Relaxed structures from a DFT study of these cases:
- MoO2Cl2 adsorbed on a full inhibitor layer of (3-aminopropyl)triethoxysilane (bound by APTES + H* → SiC7H18NO2* + C2H6O; 1.4 per nm²) on amorphous SiO2 with 4.1 OH per nm²
- the reaction O-H* + MoO2Cl2 → O-MoO2Cl* + HCl at a full inhibitor layer of (3-aminopropyl)triethoxysilane (bound by APTES + H* → SiC7H18NO2* + C2H6O; 1.4 per nm²) on amorphous SiO2 with 4.1 OH per nm²
- the reaction [C7H17NO2Si]H* + MoO2Cl2 → [C7H17NO2Si]MoO2Cl* + HCl at a full inhibitor layer of (3-aminopropyl)triethoxysilane (bound by APTES + H* → SiC7H18NO2* + C2H6O; 1.4 per nm²) on amorphous SiO2 with 4.1 OH per nm²
- MoO2Cl2 adsorbed on a full inhibitor layer of (3-aminopropyl)triethoxysilane (bound by APTES + H* → SiC7H18NO2* + C2H6O; 1.4 per nm²), less one molecule per cell, on amorphous SiO2 with 4.1 OH per nm²
- the reaction O-H* + MoO2Cl2 → O-MoO2Cl* + HCl at a full inhibitor layer of (3-aminopropyl)triethoxysilane (bound by APTES + H* → SiC7H18NO2* + C2H6O; 1.4 per nm²), less one molecule per cell, on amorphous SiO2 with 4.1 OH per nm²
- the reaction [C7H17NO2Si]H* + MoO2Cl2 → [C7H17NO2Si]MoO2Cl* + HCl at a full inhibitor layer of (3-aminopropyl)triethoxysilane (bound by APTES + H* → SiC7H18NO2* + C2H6O; 1.4 per nm²), less one molecule per cell, on amorphous SiO2 with 4.1 OH per nm²

They can include metastable forms and reference structures, such as a clean host or a free molecule. Learned potentials proposed many of the starting structures, and made any amorphous part.

A slab (C14Cl2H46MoN2O66Si31), relaxed in r2SCAN+rVV10 with the first 34 atoms held:
162
Lattice="12.0481 0 0 -0.1842 12.0409 0 0 0 27.5" pbc="T T F"
H 6.495 8.504 6
H 1.397 2.37 6.221
H 5.891 4.253 6.189
H 11.44 11.547 6.235
O 0.269 11.591 6.618
O 0.771 2.226 6.933
O 8.161 3.645 7.092
H 10.633 4.226 7.212
Si 6.606 3.958 7.436
Si 6.571 8.685 7.449
Si 0.771 0.764 7.654
O 7.192 10.182 7.743
H 2.94 4.14 7.884
Si 9.444 3.98 8.027
O 5.941 2.668 8.148
O 7.549 7.546 8.092
O 5.076 8.57 8.086
O 2.237 0.405 8.21
O 6.488 5.182 8.481
O 9.145 0.083 8.704
O 11.695 0.874 8.784
O 9.067 5.368 8.81
O 3.884 10.753 8.875
O 9.703 2.679 8.951
Si 7.654 6.183 8.968
Si 7.948 10.878 9
Si 3.326 0.06 9.347
Si 10.2 1.178 9.301
Si 4.285 9.267 9.312
O 8.806 9.659 9.647
O 2.968 8.441 9.835
O 6.863 11.426 10.101
O 5.329 9.28 10.562
O 2.308 11.819 10.685
Si 3.014 4.289 9.327
O 3.007 5.882 9.477
O 4.472 1.162 9.66
Si 5.366 2.512 9.67
O 4.38 3.741 9.993
O 1.796 3.568 10.123
O 7.298 6.442 10.519
Si 2.847 7.026 10.574
O 6.522 2.611 10.818
O 10.338 1.093 10.902
Si 9.179 9.458 11.217
O 1.39 6.827 11.256
O 11.707 3.278 11.526
O 10.664 9.989 11.481
Si 1.273 3.315 11.635
O 4.123 7.035 11.589
O 8.99 7.949 11.73
Si 7.094 11.49 11.708
O 9.026 3.173 11.797
Si 10.439 2.36 11.916
Si 4.968 8.398 11.921
O 7.967 0.852 12.048
Si 7.596 2.423 12.024
Si 7.653 7.053 11.963
Si 1.992 0.29 12.13
O 8.143 10.333 12.109
O 1.929 1.929 12.218
O 0.309 11.804 12.33
O 6.403 7.954 12.516
O 1.66 4.6 12.581
Si 1.137 6.149 12.711
O 5.846 11.35 12.731
Si 11.421 10.581 12.777
O 3.987 9.269 12.863
O 7.963 5.915 13.053
O 11.676 6.183 13.29
O 0.25 9.342 13.323
O 2.724 11.623 13.269
O 10.739 1.828 13.403
O 7.09 2.734 13.533
O 1.933 7.17 13.711
O 10.353 11.224 13.833
Si 3.349 10.28 13.957
H 7.79 10.066 14.211
H 2.54 3.705 14.396
Si 1.14 8.459 14.357
Si 5.932 11.292 14.386
Si 10.303 0.682 14.455
H 4.638 5.2 14.508
Si 8.368 6.003 14.631
O 8.763 0.973 14.825
Si 11.205 6.546 14.839
O 9.651 6.999 14.756
Si 7.383 1.839 14.887
O 2.266 9.492 14.88
O 7.131 10.324 14.864
O 4.526 10.736 14.947
O 6.213 0.736 15.002
O 8.869 4.543 15.17
O 7.07 6.488 15.431
O 0.078 7.791 15.383
H 0.714 2.658 15.518
C 2.556 3.575 15.475
H 9.806 4.571 15.493
H 5.198 3.914 15.551
C 4.697 4.889 15.56
O 11.244 0.843 15.746
H 3.11 2.65 15.678
H 0.127 4.593 15.803
O 11.328 5.237 15.766
N 1.158 3.468 15.947
H 7.855 3.569 16.033
H 2.715 5.667 15.97
H 10.056 9.948 16.033
H 2.095 0.561 16.124
C 3.278 4.741 16.123
O 7.32 2.76 16.21
Si 5.821 6.097 16.405
O 4.933 7.407 16.732
H 1.162 3.261 16.944
H 5.874 9.231 16.865
C 10.158 9.942 17.123
C 2.06 0.323 17.197
H 3.297 4.578 17.204
Si 11.43 0.438 17.335
H 3.428 9.499 17.294
H 1.827 11.276 17.292
H 4.186 0.496 17.428
H 10.528 8.956 17.405
O 8.897 6.958 17.474
C 5.332 8.539 17.515
H 8.115 9.453 17.488
O 11.174 10.873 17.511
H 8.417 11.186 17.469
H 9.367 1.672 17.696
O 0.88 0.905 17.77
O 6.514 5.465 17.79
C 8.828 10.223 17.783
C 3.277 0.871 17.902
H 3.29 1.963 17.857
H 5.297 3.796 17.979
C 4.1 9.19 18.095
H 8.417 3.803 18.226
C 10.214 1.417 18.346
H 11.249 3.342 18.256
H 6.009 8.214 18.312
C 5.716 4.58 18.617
H 3.996 5.892 18.723
H 3.565 8.499 18.748
H 4.38 10.072 18.675
Cl 1.193 5.723 18.882
H 8.924 10.215 18.871
H 3.276 0.575 18.952
C 10.801 2.672 18.997
N 8.919 4.309 18.952
Mo 8.931 6.224 18.993
H 9.81 0.764 19.127
H 0.012 6.179 19.222
H 6.413 4.098 19.304
C 4.638 5.312 19.386
H 11.61 2.386 19.674
O 10.456 6.529 19.689
C 9.774 3.474 19.796
H 4.011 4.59 19.914
H 5.071 5.993 20.116
H 9.141 2.793 20.379
H 10.281 4.13 20.504
Cl 7.482 7.15 20.502

A slab (C14ClH45MoN2O66Si31), relaxed in r2SCAN+rVV10 with the first 34 atoms held:
160
Lattice="12.0481 0 0 -0.1842 12.0409 0 0 0 27.5" pbc="T T F"
H 6.495 8.504 6
H 1.397 2.37 6.221
H 5.891 4.253 6.189
H 11.44 11.547 6.235
O 0.269 11.591 6.618
O 0.771 2.226 6.933
O 8.161 3.645 7.092
H 10.633 4.226 7.212
Si 6.606 3.958 7.436
Si 6.571 8.685 7.449
Si 0.771 0.764 7.654
O 7.192 10.182 7.743
H 2.94 4.14 7.884
Si 9.444 3.98 8.027
O 5.941 2.668 8.148
O 7.549 7.546 8.092
O 5.076 8.57 8.086
O 2.237 0.405 8.21
O 6.488 5.182 8.481
O 9.145 0.083 8.704
O 11.695 0.874 8.784
O 9.067 5.368 8.81
O 3.884 10.753 8.875
O 9.703 2.679 8.951
Si 7.654 6.183 8.968
Si 7.948 10.878 9
Si 3.326 0.06 9.347
Si 10.2 1.178 9.301
Si 4.285 9.267 9.312
O 8.806 9.659 9.647
O 2.968 8.441 9.835
O 6.863 11.426 10.101
O 5.329 9.28 10.562
O 2.308 11.819 10.685
Si 3.015 4.288 9.327
O 3.006 5.881 9.476
O 4.472 1.162 9.66
Si 5.366 2.512 9.67
O 4.381 3.741 9.993
O 1.797 3.563 10.12
O 7.301 6.438 10.521
Si 2.846 7.025 10.572
O 6.523 2.61 10.818
O 10.336 1.092 10.903
Si 9.178 9.456 11.216
O 1.388 6.828 11.252
O 11.706 3.277 11.524
O 10.664 9.985 11.481
Si 1.272 3.313 11.631
O 4.122 7.034 11.587
O 8.988 7.947 11.731
Si 7.094 11.489 11.708
O 9.025 3.172 11.798
Si 10.438 2.36 11.916
Si 4.967 8.397 11.92
Si 7.594 2.424 12.026
Si 7.653 7.051 11.967
Si 1.991 0.288 12.131
O 7.965 0.852 12.053
O 8.143 10.333 12.108
O 1.925 1.928 12.22
O 0.309 11.8 12.332
O 6.401 7.954 12.516
O 1.661 4.6 12.574
Si 1.139 6.15 12.707
O 5.843 11.347 12.727
Si 11.415 10.58 12.778
O 3.985 9.268 12.861
O 7.959 5.921 13.066
O 11.68 6.178 13.292
O 0.241 9.342 13.333
O 2.725 11.622 13.269
O 10.743 1.828 13.403
O 7.088 2.74 13.533
O 1.937 7.172 13.705
O 10.341 11.225 13.826
Si 3.351 10.279 13.957
H 7.791 10.065 14.201
H 2.64 3.719 14.333
Si 1.143 8.458 14.356
Si 5.935 11.293 14.381
Si 10.299 0.682 14.455
H 4.636 5.25 14.501
Si 8.369 6.013 14.644
O 8.765 0.99 14.833
Si 11.212 6.542 14.841
O 9.661 6.998 14.755
Si 7.378 1.847 14.89
O 2.267 9.492 14.88
O 7.139 10.332 14.857
O 4.53 10.735 14.945
O 6.213 0.738 14.993
H 0.757 2.686 15.247
O 8.857 4.547 15.18
C 2.603 3.574 15.409
O 7.082 6.519 15.449
O 0.091 7.782 15.387
H 5.213 3.969 15.542
H 9.789 4.567 15.511
H 3.171 2.66 15.625
C 4.696 4.936 15.552
O 11.251 0.827 15.738
H 0.127 4.585 15.748
N 1.185 3.424 15.802
O 11.346 5.23 15.767
H 2.69 5.663 15.933
H 2.13 0.592 16.096
H 7.823 3.575 16.063
C 3.273 4.752 16.096
H 10.204 9.94 16.057
O 7.294 2.76 16.216
Si 5.818 6.138 16.409
O 4.946 7.464 16.731
H 1.142 3.066 16.756
H 5.971 9.246 16.839
C 2.092 0.372 17.172
H 3.276 4.579 17.176
C 10.266 9.954 17.151
Si 11.466 0.476 17.334
H 3.546 9.618 17.32
H 1.841 11.327 17.285
H 4.219 0.519 17.399
H 8.482 11.161 17.402
O 9.063 6.908 17.49
C 5.412 8.581 17.503
H 10.647 8.982 17.465
H 8.225 9.419 17.455
H 9.453 1.797 17.65
O 11.247 10.917 17.558
O 0.917 0.981 17.733
H 3.347 2.004 17.807
O 6.493 5.496 17.783
C 8.906 10.216 17.756
C 3.316 0.913 17.869
H 5.252 3.863 18.086
C 4.225 9.289 18.107
C 10.243 1.457 18.333
H 8.43 3.818 18.318
H 6.093 8.228 18.286
H 11.362 3.331 18.447
C 5.692 4.682 18.665
H 3.931 5.953 18.715
H 4.558 10.164 18.67
H 3.68 8.629 18.784
H 8.963 10.237 18.846
H 3.313 0.631 18.923
H 9.756 0.777 19.039
N 8.976 4.301 19.027
Mo 9.133 6.213 19.033
C 10.834 2.637 19.11
H 6.387 4.237 19.38
C 4.631 5.475 19.402
O 10.667 6.481 19.681
H 11.576 2.267 19.823
C 9.78 3.429 19.881
H 5.09 6.25 20.014
H 4.065 4.807 20.055
H 9.114 2.739 20.414
Cl 7.677 7.202 20.502
H 10.264 4.057 20.632

A slab (C7Cl2H29MoNO64Si30), relaxed in r2SCAN+rVV10 with the first 34 atoms held:
134
Lattice="12.0481 0 0 -0.1842 12.0409 0 0 0 27.5" pbc="T T F"
H 6.495 8.504 6
H 1.397 2.37 6.221
H 5.891 4.253 6.189
H 11.44 11.547 6.235
O 0.269 11.591 6.618
O 0.771 2.226 6.933
O 8.161 3.645 7.092
H 10.633 4.226 7.212
Si 6.606 3.958 7.436
Si 6.571 8.685 7.449
Si 0.771 0.764 7.654
O 7.192 10.182 7.743
H 2.94 4.14 7.884
Si 9.444 3.98 8.027
O 5.941 2.668 8.148
O 7.549 7.546 8.092
O 5.076 8.57 8.086
O 2.237 0.405 8.21
O 6.488 5.182 8.481
O 9.145 0.083 8.704
O 11.695 0.874 8.784
O 9.067 5.368 8.81
O 3.884 10.753 8.875
O 9.703 2.679 8.951
Si 7.654 6.183 8.968
Si 7.948 10.878 9
Si 3.326 0.06 9.347
Si 10.2 1.178 9.301
Si 4.285 9.267 9.312
O 8.806 9.659 9.647
O 2.968 8.441 9.835
O 6.863 11.426 10.101
O 5.329 9.28 10.562
O 2.308 11.819 10.685
Si 3.018 4.308 9.335
O 3.019 5.899 9.499
O 4.472 1.164 9.664
Si 5.371 2.513 9.676
O 4.382 3.743 9.992
O 1.798 3.619 10.157
O 7.296 6.461 10.516
Si 2.84 7.037 10.604
O 6.517 2.617 10.842
O 10.349 1.092 10.898
Si 9.191 9.45 11.205
O 1.4 6.812 11.314
O 10.696 9.963 11.382
O 11.704 3.283 11.535
O 4.113 7.063 11.623
Si 1.263 3.348 11.66
O 8.999 7.948 11.738
Si 7.115 11.483 11.708
O 9.044 3.16 11.804
Si 10.454 2.345 11.929
Si 4.971 8.421 11.933
O 7.999 0.845 12.014
Si 7.617 2.409 12.028
Si 7.656 7.06 11.967
Si 1.991 0.323 12.111
O 8.178 10.339 12.105
O 1.939 1.96 12.224
O 0.295 11.862 12.252
O 6.404 7.96 12.526
Si 11.501 10.553 12.64
O 1.619 4.597 12.663
Si 1.103 6.153 12.776
O 5.884 11.362 12.751
O 4.001 9.316 12.869
O 7.954 5.902 13.031
O 0.475 9.377 13.047
O 11.631 6.222 13.332
O 2.713 11.681 13.269
O 10.798 1.754 13.389
O 7.16 2.67 13.565
H 3.643 3.37 13.627
H 5.426 4.958 13.671
O 1.902 7.163 13.792
O 10.441 11.089 13.763
Si 3.349 10.339 13.952
H 4.027 5.795 14.289
Si 1.143 8.542 14.272
H 7.831 10.047 14.309
Si 10.403 0.548 14.383
Si 5.961 11.278 14.409
C 4.742 4.998 14.524
C 4.004 3.653 14.619
Si 8.489 5.776 14.567
H 1.664 2.216 14.717
O 9.296 4.388 14.746
O 8.871 0.815 14.77
O 9.586 6.957 14.822
Si 7.545 1.752 14.888
H 4.694 2.863 14.932
Si 11.186 6.698 14.872
O 2.261 9.544 14.856
O 7.076 10.216 14.88
O 4.518 10.804 14.943
O 6.323 0.71 15.041
O -0.095 8.115 15.207
H 2.1 4.443 15.329
H 8.987 3.813 15.47
N 2.121 2.366 15.615
C 2.83 3.674 15.587
O 7.242 5.92 15.576
H 4.295 7.97 15.559
O 11.439 0.582 15.656
H 2.796 1.61 15.717
H 11.538 4.76 16.039
Si 5.731 5.491 16.029
O 11.742 5.716 15.997
H 11.575 11.762 15.961
O 7.776 2.669 16.181
O 11.664 3.134 16.316
H 5.725 8.517 16.45
C 4.777 7.98 16.545
H 7.035 3.208 16.575
H 3.162 3.88 16.605
O 5.049 6.629 16.947
O 5.882 4.188 17.027
Mo 0.564 2.073 17.266
H 3.686 9.662 17.306
Cl 1.578 11.998 17.258
H 2.925 8.099 17.633
C 3.88 8.623 17.571
H 4.433 2.093 17.847
O 1.518 3.046 18.24
C 5.295 4.01 18.339
H 4.35 4.555 18.378
H 6.05 2.003 18.566
C 5.098 2.536 18.591
H 4.354 8.595 18.553
Cl 11.09 1.225 18.748
H 5.97 4.456 19.072
H 4.644 2.387 19.571

A slab (C7Cl2H29MoNO64Si30), relaxed in r2SCAN+rVV10 with the first 34 atoms held:
134
Lattice="12.0481 0 0 -0.1842 12.0409 0 0 0 27.5" pbc="T T F"
H 6.495 8.504 6
H 1.397 2.37 6.221
H 5.891 4.253 6.189
H 11.44 11.547 6.235
O 0.269 11.591 6.618
O 0.771 2.226 6.933
O 8.161 3.645 7.092
H 10.633 4.226 7.212
Si 6.606 3.958 7.436
Si 6.571 8.685 7.449
Si 0.771 0.764 7.654
O 7.192 10.182 7.743
H 2.94 4.14 7.884
Si 9.444 3.98 8.027
O 5.941 2.668 8.148
O 7.549 7.546 8.092
O 5.076 8.57 8.086
O 2.237 0.405 8.21
O 6.488 5.182 8.481
O 9.145 0.083 8.704
O 11.695 0.874 8.784
O 9.067 5.368 8.81
O 3.884 10.753 8.875
O 9.703 2.679 8.951
Si 7.654 6.183 8.968
Si 7.948 10.878 9
Si 3.326 0.06 9.347
Si 10.2 1.178 9.301
Si 4.285 9.267 9.312
O 8.806 9.659 9.647
O 2.968 8.441 9.835
O 6.863 11.426 10.101
O 5.329 9.28 10.562
O 2.308 11.819 10.685
Si 3.017 4.287 9.33
O 3.002 5.881 9.474
O 4.47 1.165 9.663
Si 5.369 2.514 9.671
O 4.388 3.747 9.991
O 1.813 3.555 10.14
O 7.304 6.44 10.521
Si 2.841 7.023 10.573
O 6.528 2.623 10.814
O 10.341 1.09 10.902
Si 9.187 9.47 11.217
O 1.385 6.799 11.258
O 11.727 3.261 11.534
O 10.669 10.004 11.498
O 4.12 7.036 11.585
Si 1.291 3.301 11.653
O 8.997 7.958 11.722
Si 7.098 11.494 11.706
O 9.041 3.174 11.791
Si 10.449 2.353 11.921
Si 4.967 8.399 11.918
O 7.958 0.862 12.045
Si 7.604 2.436 12.021
Si 7.659 7.068 11.959
Si 2.001 0.276 12.138
O 8.157 10.349 12.107
O 1.957 1.919 12.247
O 0.319 11.799 12.352
O 6.403 7.96 12.507
O 1.683 4.582 12.602
Si 1.149 6.129 12.72
O 5.849 11.331 12.72
Si 11.415 10.588 12.806
O 3.989 9.264 12.866
O 7.976 5.951 13.068
O 11.698 6.128 13.34
O 0.235 9.338 13.346
O 2.747 11.622 13.273
O 10.743 1.823 13.407
O 7.101 2.768 13.525
O 1.935 7.179 13.692
O 10.354 11.232 13.869
Si 3.367 10.275 13.97
H 5.185 5.25 14.074
H 7.883 10.168 14.284
H 4.067 6.535 14.444
Si 1.154 8.462 14.359
Si 5.949 11.296 14.375
Si 10.289 0.701 14.474
H 4.829 3.107 14.632
H 2.756 4.573 14.634
Si 8.361 6.112 14.646
H 2.713 2.1 14.734
O 8.737 0.976 14.798
O 9.688 7.05 14.778
O 6.185 0.763 14.935
Si 7.374 1.863 14.883
C 4.592 5.685 14.888
Si 11.221 6.562 14.862
O 2.286 9.478 14.877
O 7.147 10.348 14.877
O 4.549 10.737 14.947
O 8.729 4.642 15.238
C 3.559 4.653 15.368
O 7.152 6.812 15.419
O 0.121 7.779 15.404
C 4.206 3.289 15.512
N 3.241 2.16 15.604
H 9.626 4.608 15.629
H 3.77 1.292 15.67
O 11.228 0.936 15.769
O 11.241 5.297 15.865
H -0.06 4.671 15.968
Si 5.736 6.425 16.146
O 7.24 2.698 16.239
H 7.649 3.579 16.234
O 0.951 3.367 16.261
H 3.092 4.963 16.307
H 4.853 3.237 16.387
H 11.061 0.451 16.582
O 5.002 7.762 16.697
Cl 1.832 11.944 16.914
H 6.277 9.339 17.046
Mo 1.698 2.2 17.26
O 6.187 5.423 17.353
C 5.61 8.685 17.612
H 3.92 10.001 17.563
O 2.86 2.955 18.207
H 4.365 4.91 18.224
H 6.22 8.137 18.342
C 4.525 9.474 18.301
C 5.392 5.15 18.516
H 6.039 3.104 18.645
Cl 0.049 1.735 18.796
H 3.871 8.816 18.876
H 4.961 10.209 18.98
H 5.357 6.051 19.14
C 6.002 3.995 19.271
H 7.02 4.238 19.582
H 5.407 3.774 20.158

A slab (C7Cl2H29MoNO64Si30), relaxed in r2SCAN+rVV10 with the first 34 atoms held:
134
Lattice="12.0481 0 0 -0.1842 12.0409 0 0 0 27.5" pbc="T T F"
H 6.495 8.504 6
H 1.397 2.37 6.221
H 5.891 4.253 6.189
H 11.44 11.547 6.235
O 0.269 11.591 6.618
O 0.771 2.226 6.933
O 8.161 3.645 7.092
H 10.633 4.226 7.212
Si 6.606 3.958 7.436
Si 6.571 8.685 7.449
Si 0.771 0.764 7.654
O 7.192 10.182 7.743
H 2.94 4.14 7.884
Si 9.444 3.98 8.027
O 5.941 2.668 8.148
O 7.549 7.546 8.092
O 5.076 8.57 8.086
O 2.237 0.405 8.21
O 6.488 5.182 8.481
O 9.145 0.083 8.704
O 11.695 0.874 8.784
O 9.067 5.368 8.81
O 3.884 10.753 8.875
O 9.703 2.679 8.951
Si 7.654 6.183 8.968
Si 7.948 10.878 9
Si 3.326 0.06 9.347
Si 10.2 1.178 9.301
Si 4.285 9.267 9.312
O 8.806 9.659 9.647
O 2.968 8.441 9.835
O 6.863 11.426 10.101
O 5.329 9.28 10.562
O 2.308 11.819 10.685
Si 3.019 4.309 9.336
O 3.02 5.901 9.496
O 4.471 1.165 9.664
Si 5.371 2.513 9.675
O 4.384 3.744 9.992
O 1.802 3.623 10.166
O 7.296 6.462 10.515
Si 2.842 7.035 10.604
O 6.521 2.615 10.837
O 10.35 1.093 10.899
Si 9.194 9.451 11.204
O 1.407 6.807 11.321
O 10.698 9.966 11.384
O 11.71 3.284 11.543
O 4.117 7.059 11.62
Si 1.271 3.349 11.671
O 9.001 7.949 11.736
Si 7.116 11.481 11.707
O 9.045 3.161 11.803
Si 10.456 2.347 11.928
Si 4.971 8.42 11.932
O 7.996 0.843 12.019
Si 7.618 2.409 12.025
Si 7.656 7.063 11.966
Si 1.995 0.323 12.113
O 8.182 10.341 12.105
O 1.947 1.959 12.229
O 0.298 11.863 12.26
O 6.406 7.964 12.525
Si 11.499 10.556 12.645
O 1.629 4.594 12.678
O 5.882 11.35 12.745
Si 1.111 6.15 12.785
O 3.995 9.309 12.867
O 7.952 5.906 13.032
O 0.467 9.377 13.058
O 11.639 6.22 13.34
O 2.718 11.678 13.269
O 10.793 1.757 13.39
O 7.155 2.674 13.559
H 3.597 3.296 13.801
H 5.39 4.861 13.767
O 1.907 7.166 13.797
O 10.435 11.095 13.764
Si 3.35 10.334 13.951
Si 1.144 8.542 14.279
H 7.848 10.059 14.316
Si 10.397 0.554 14.385
H 4.008 5.731 14.378
Si 5.963 11.269 14.402
C 4.722 4.936 14.631
Si 8.473 5.802 14.575
O 8.868 0.828 14.781
H 1.634 2.218 14.849
C 3.973 3.601 14.782
O 9.258 4.407 14.784
O 9.588 6.97 14.817
Si 7.532 1.753 14.881
Si 11.186 6.698 14.876
O 2.26 9.549 14.861
O 7.082 10.215 14.877
O 4.524 10.79 14.942
O 6.316 0.705 15.024
H 4.66 2.814 15.107
O -0.089 8.11 15.218
H 8.926 3.827 15.493
H 2.094 4.44 15.506
O 7.219 5.994 15.567
H 4.282 7.983 15.591
O 11.435 0.589 15.655
N 2.06 2.358 15.764
C 2.804 3.65 15.758
H 2.713 1.587 15.895
O 11.724 5.71 16.005
H 11.588 11.776 15.964
H 11.497 4.76 16.053
Si 5.739 5.513 16.082
O 7.729 2.673 16.178
O 11.568 3.139 16.343
H 5.743 8.541 16.424
H 6.982 3.218 16.555
C 4.795 8.013 16.561
H 3.147 3.832 16.778
O 5.068 6.669 16.986
O 5.911 4.236 17.115
Mo 0.424 2.077 17.336
H 3.723 9.715 17.307
Cl 1.438 11.996 17.405
C 3.931 8.685 17.598
H 2.982 8.159 17.709
O 1.315 3.054 18.361
H 8.244 4.165 18.504
H 7.667 5.845 18.484
C 6.095 4.368 18.552
H 4.439 8.69 18.563
Cl 10.863 1.225 18.726
C 7.486 4.848 18.891
H 5.332 5.053 18.923
H 5.904 3.375 18.96
H 7.6 4.9 19.975

A slab (C7H29NO62Si30), relaxed in r2SCAN+rVV10 with the first 34 atoms held:
129
Lattice="12.0481 0 0 -0.1842 12.0409 0 0 0 27.5" pbc="T T F"
H 6.495 8.504 6
H 1.397 2.37 6.221
H 5.891 4.253 6.189
H 11.44 11.547 6.235
O 0.269 11.591 6.618
O 0.771 2.226 6.933
O 8.161 3.645 7.092
H 10.633 4.226 7.212
Si 6.606 3.958 7.436
Si 6.571 8.685 7.449
Si 0.771 0.764 7.654
O 7.192 10.182 7.743
H 2.94 4.14 7.884
Si 9.444 3.98 8.027
O 5.941 2.668 8.148
O 7.549 7.546 8.092
O 5.076 8.57 8.086
O 2.237 0.405 8.21
O 6.488 5.182 8.481
O 9.145 0.083 8.704
O 11.695 0.874 8.784
O 9.067 5.368 8.81
O 3.884 10.753 8.875
O 9.703 2.679 8.951
Si 7.654 6.183 8.968
Si 7.948 10.878 9
Si 3.326 0.06 9.347
Si 10.2 1.178 9.301
Si 4.285 9.267 9.312
O 8.806 9.659 9.647
O 2.968 8.441 9.835
O 6.863 11.426 10.101
O 5.329 9.28 10.562
O 2.308 11.819 10.685
Si 3.017 4.306 9.328
O 3.012 5.898 9.483
O 4.468 1.166 9.661
Si 5.364 2.516 9.671
O 4.381 3.748 9.989
O 1.798 3.609 10.138
O 7.301 6.452 10.519
Si 2.837 7.032 10.59
O 6.507 2.619 10.833
O 10.337 1.096 10.898
Si 9.172 9.466 11.221
O 1.39 6.817 11.289
O 11.693 3.3 11.486
O 10.648 10.016 11.485
Si 1.252 3.342 11.638
O 4.11 7.048 11.608
O 8.991 7.954 11.739
Si 7.095 11.489 11.709
O 9.022 3.179 11.776
Si 10.439 2.372 11.9
Si 4.967 8.407 11.925
O 7.974 0.852 12.027
Si 7.603 2.419 12.019
Si 7.656 7.058 11.969
Si 1.981 0.31 12.111
O 8.139 10.337 12.113
O 1.92 1.949 12.201
O 0.296 11.839 12.288
O 6.394 7.942 12.526
O 1.616 4.596 12.633
Si 1.104 6.151 12.747
O 5.853 11.364 12.743
Si 11.44 10.601 12.761
O 3.989 9.29 12.865
O 7.96 5.904 13.044
O 0.325 9.363 13.213
O 11.631 6.22 13.31
O 2.708 11.656 13.263
O 10.773 1.838 13.371
O 7.138 2.703 13.55
H 3.666 3.279 13.722
H 5.328 4.932 13.734
O 1.902 7.168 13.756
Si 3.339 10.314 13.943
O 10.452 11.224 13.894
Si 1.124 8.501 14.328
H 3.925 5.749 14.363
Si 5.939 11.284 14.397
Si 10.425 0.711 14.48
H 1.863 2.112 14.485
H 7.934 10.253 14.498
C 4.66 4.97 14.601
Si 8.443 5.799 14.596
C 3.945 3.609 14.728
O 8.845 0.885 14.788
O 9.599 6.929 14.841
Si 7.495 1.774 14.87
O 9.196 4.392 14.887
Si 11.19 6.609 14.867
O 2.256 9.521 14.865
O 7.058 10.238 14.896
O 4.51 10.776 14.939
O 6.28 0.725 15.012
H 4.63 2.846 15.114
H 2.017 4.424 15.283
O -0.003 7.925 15.337
N 1.909 2.344 15.474
H 8.719 3.799 15.511
C 2.675 3.606 15.583
O 7.17 5.995 15.565
H 4.272 8.015 15.579
H 0.069 1.558 15.744
O 11.347 0.95 15.77
H 11.056 4.645 15.798
H 2.455 1.593 15.889
O 11.615 5.427 15.883
Si 5.675 5.534 16.056
O 7.658 2.699 16.177
H 5.718 8.553 16.447
H 6.908 3.226 16.575
H 2.911 3.771 16.639
C 4.764 8.031 16.559
O 5.015 6.684 16.98
O 5.855 4.258 17.091
H 3.699 9.737 17.301
C 3.884 8.701 17.585
H 2.926 8.186 17.666
H 4.686 2.187 18.258
C 5.432 4.194 18.47
H 4.456 4.675 18.556
H 4.371 8.685 18.561
H 6.363 2.28 18.816
C 5.379 2.746 18.889
H 6.141 4.762 19.077
H 5.04 2.67 19.923
